Relaxed structures from a DFT study of P at the Σ3 (111)[1-10] symmetric tilt grain boundary in bcc Mo

They can include metastable forms and reference structures, such as a clean host or a free molecule. Learned potentials proposed many of the starting structures, and made any amorphous part.

A slab (120 Mo and 1 P atoms), relaxed in r2SCAN with the first 20 atoms held:
121
Lattice="8.9117 0 0 4.4559 7.7178 0 0 0 39.11" pbc="T T F"
Mo 5.629 3.098 18.113
Mo 10.085 3.098 18.113
Mo 7.857 6.957 18.113
Mo 12.313 6.957 18.113
Mo 1.177 0.522 18.783
Mo 5.633 0.522 18.783
Mo 3.405 4.381 18.783
Mo 7.861 4.381 18.783
Mo 3.335 1.945 20.019
Mo 7.791 1.945 20.019
Mo 5.563 5.804 20.019
Mo 10.019 5.804 20.019
Mo 1.04 0.786 21.205
Mo 5.496 0.786 21.205
Mo 3.268 4.644 21.205
Mo 7.724 4.644 21.205
Mo 5.498 3.351 21.928
Mo 9.954 3.351 21.928
Mo 7.726 7.21 21.928
Mo 12.182 7.21 21.928
Mo 3.405 1.801 6.503
Mo 7.861 1.801 6.503
Mo 5.633 5.66 6.503
Mo 10.089 5.66 6.503
Mo 5.633 3.092 7.223
Mo 10.089 3.092 7.223
Mo 7.861 6.951 7.223
Mo 12.317 6.951 7.223
Mo 1.178 0.518 7.933
Mo 5.633 0.518 7.933
Mo 3.405 4.377 7.933
Mo 7.861 4.377 7.933
Mo 3.406 1.806 8.953
Mo 7.862 1.806 8.954
Mo 5.634 5.665 8.954
Mo 10.09 5.665 8.954
Mo 5.634 3.092 9.841
Mo 10.09 3.092 9.841
Mo 7.862 6.951 9.841
Mo 12.317 6.95 9.841
Mo 1.178 0.521 10.789
Mo 5.634 0.521 10.789
Mo 3.406 4.379 10.789
Mo 7.862 4.379 10.789
Mo 3.406 1.807 11.691
Mo 7.862 1.807 11.691
Mo 5.634 5.666 11.691
Mo 10.09 5.666 11.691
Mo 5.634 3.091 12.615
Mo 10.09 3.091 12.615
Mo 7.862 6.95 12.615
Mo 12.318 6.95 12.615
Mo 1.179 0.518 13.51
Mo 5.634 0.518 13.51
Mo 3.406 4.377 13.51
Mo 7.862 4.377 13.51
Mo 3.407 1.802 14.42
Mo 7.863 1.802 14.42
Mo 5.635 5.661 14.42
Mo 10.091 5.661 14.42
Mo 5.635 3.09 15.32
Mo 10.091 3.09 15.32
Mo 7.863 6.949 15.32
Mo 12.319 6.949 15.32
Mo 1.176 0.525 16.22
Mo 5.632 0.525 16.22
Mo 3.404 4.384 16.22
Mo 7.86 4.384 16.22
Mo 3.407 1.802 17.153
Mo 7.863 1.802 17.153
Mo 5.635 5.661 17.153
Mo 10.091 5.661 17.153
Mo 3.266 2.073 22.865
Mo 7.722 2.075 22.864
Mo 5.495 5.932 22.865
Mo 9.949 5.932 22.865
Mo 1.042 0.782 23.796
Mo 5.498 0.781 23.796
Mo 3.27 4.641 23.796
Mo 7.725 4.641 23.795
Mo 5.495 3.36 24.684
Mo 9.949 3.36 24.684
Mo 7.722 7.216 24.684
Mo 12.178 7.218 24.682
Mo 3.266 2.071 25.578
Mo 7.722 2.071 25.584
Mo 5.494 5.93 25.584
Mo 9.95 5.93 25.584
Mo 1.03 0.779 26.494
Mo 5.503 0.779 26.494
Mo 7.723 4.643 26.499
Mo 3.267 4.654 26.494
Mo 5.497 3.359 27.408
Mo 9.949 3.359 27.408
Mo 7.723 7.214 27.408
Mo 12.179 7.217 27.418
Mo 3.267 2.072 28.278
Mo 7.723 2.07 28.337
Mo 5.493 5.932 28.337
Mo 9.953 5.932 28.337
Mo 1.03 0.779 29.254
Mo 5.504 0.778 29.253
Mo 7.723 4.643 29.271
Mo 3.267 4.653 29.254
Mo 5.502 3.361 30.145
Mo 9.944 3.361 30.145
Mo 7.723 7.206 30.146
Mo 12.179 7.215 30.205
Mo 3.268 2.067 30.936
Mo 7.723 2.083 31.163
Mo 5.507 5.918 31.164
Mo 9.94 5.918 31.164
Mo 1.043 0.784 31.919
Mo 5.492 0.784 31.918
Mo 3.267 4.638 31.922
Mo 7.723 4.642 31.907
Mo 5.452 3.326 32.637
Mo 9.993 3.328 32.637
Mo 7.724 7.263 32.636
Mo 12.179 7.214 32.66
P 3.262 2.077 33.383

A slab (119 Mo and 1 P atoms), relaxed in r2SCAN with the first 20 atoms held:
120
Lattice="8.9117 0 0 4.4559 7.7178 0 0 0 39.11" pbc="T T F"
Mo 5.629 3.098 18.113
Mo 10.085 3.098 18.113
Mo 7.857 6.957 18.113
Mo 12.313 6.957 18.113
Mo 1.177 0.522 18.783
Mo 5.633 0.522 18.783
Mo 3.405 4.381 18.783
Mo 7.861 4.381 18.783
Mo 3.335 1.945 20.019
Mo 7.791 1.945 20.019
Mo 5.563 5.804 20.019
Mo 10.019 5.804 20.019
Mo 1.04 0.786 21.205
Mo 5.496 0.786 21.205
Mo 3.268 4.644 21.205
Mo 7.724 4.644 21.205
Mo 5.498 3.351 21.928
Mo 9.954 3.351 21.928
Mo 7.726 7.21 21.928
Mo 12.182 7.21 21.928
Mo 7.863 1.815 6.494
Mo 5.64 5.659 6.494
Mo 10.085 5.659 6.494
P 3.408 1.802 6.643
Mo 5.619 3.084 7.225
Mo 10.106 3.084 7.225
Mo 7.863 6.967 7.224
Mo 12.319 6.954 7.209
Mo 1.19 0.525 7.969
Mo 5.623 0.525 7.969
Mo 3.407 4.364 7.967
Mo 7.862 4.381 7.973
Mo 7.863 1.805 8.939
Mo 5.631 5.667 8.94
Mo 10.095 5.667 8.94
Mo 3.406 1.808 9.075
Mo 5.652 3.103 9.846
Mo 10.073 3.103 9.846
Mo 7.862 6.931 9.844
Mo 12.318 6.952 9.818
Mo 1.179 0.521 10.775
Mo 5.634 0.521 10.775
Mo 3.407 4.379 10.776
Mo 7.862 4.38 10.771
Mo 3.407 1.806 11.712
Mo 7.862 1.806 11.693
Mo 5.633 5.667 11.693
Mo 10.092 5.667 11.693
Mo 5.635 3.092 12.614
Mo 10.09 3.092 12.614
Mo 7.863 6.95 12.613
Mo 12.318 6.95 12.599
Mo 1.181 0.519 13.516
Mo 5.633 0.519 13.516
Mo 3.407 4.375 13.516
Mo 7.863 4.377 13.51
Mo 3.407 1.802 14.431
Mo 7.863 1.798 14.419
Mo 5.632 5.663 14.419
Mo 10.094 5.663 14.418
Mo 5.637 3.091 15.325
Mo 10.089 3.091 15.326
Mo 7.863 6.946 15.324
Mo 12.319 6.948 15.325
Mo 1.174 0.523 16.221
Mo 5.634 0.523 16.221
Mo 3.404 4.386 16.221
Mo 7.86 4.383 16.22
Mo 3.407 1.801 17.147
Mo 7.863 1.802 17.154
Mo 5.635 5.661 17.155
Mo 10.091 5.661 17.154
Mo 3.266 2.073 22.868
Mo 7.722 2.073 22.867
Mo 5.494 5.932 22.866
Mo 9.95 5.932 22.866
Mo 1.042 0.782 23.799
Mo 5.498 0.782 23.799
Mo 3.27 4.641 23.8
Mo 7.726 4.641 23.8
Mo 5.494 3.359 24.685
Mo 9.95 3.359 24.685
Mo 7.722 7.218 24.685
Mo 12.178 7.218 24.684
Mo 3.266 2.071 25.587
Mo 7.722 2.071 25.587
Mo 5.494 5.93 25.587
Mo 9.95 5.93 25.587
Mo 1.039 0.783 26.495
Mo 5.495 0.783 26.495
Mo 3.267 4.642 26.495
Mo 7.723 4.642 26.494
Mo 5.495 3.358 27.411
Mo 9.951 3.358 27.411
Mo 7.723 7.217 27.411
Mo 12.179 7.217 27.412
Mo 3.267 2.072 28.326
Mo 7.722 2.072 28.325
Mo 5.495 5.931 28.325
Mo 9.95 5.931 28.325
Mo 1.039 0.783 29.26
Mo 5.495 0.783 29.26
Mo 3.267 4.642 29.26
Mo 7.723 4.642 29.26
Mo 5.495 3.356 30.154
Mo 9.951 3.356 30.154
Mo 7.723 7.215 30.154
Mo 12.179 7.215 30.153
Mo 3.267 2.067 31.159
Mo 7.723 2.067 31.159
Mo 5.495 5.926 31.159
Mo 9.951 5.926 31.159
Mo 1.039 0.783 31.883
Mo 5.495 0.783 31.883
Mo 3.267 4.642 31.883
Mo 7.723 4.642 31.883
Mo 5.495 3.35 32.607
Mo 9.951 3.35 32.607
Mo 7.723 7.209 32.607
Mo 12.179 7.209 32.607
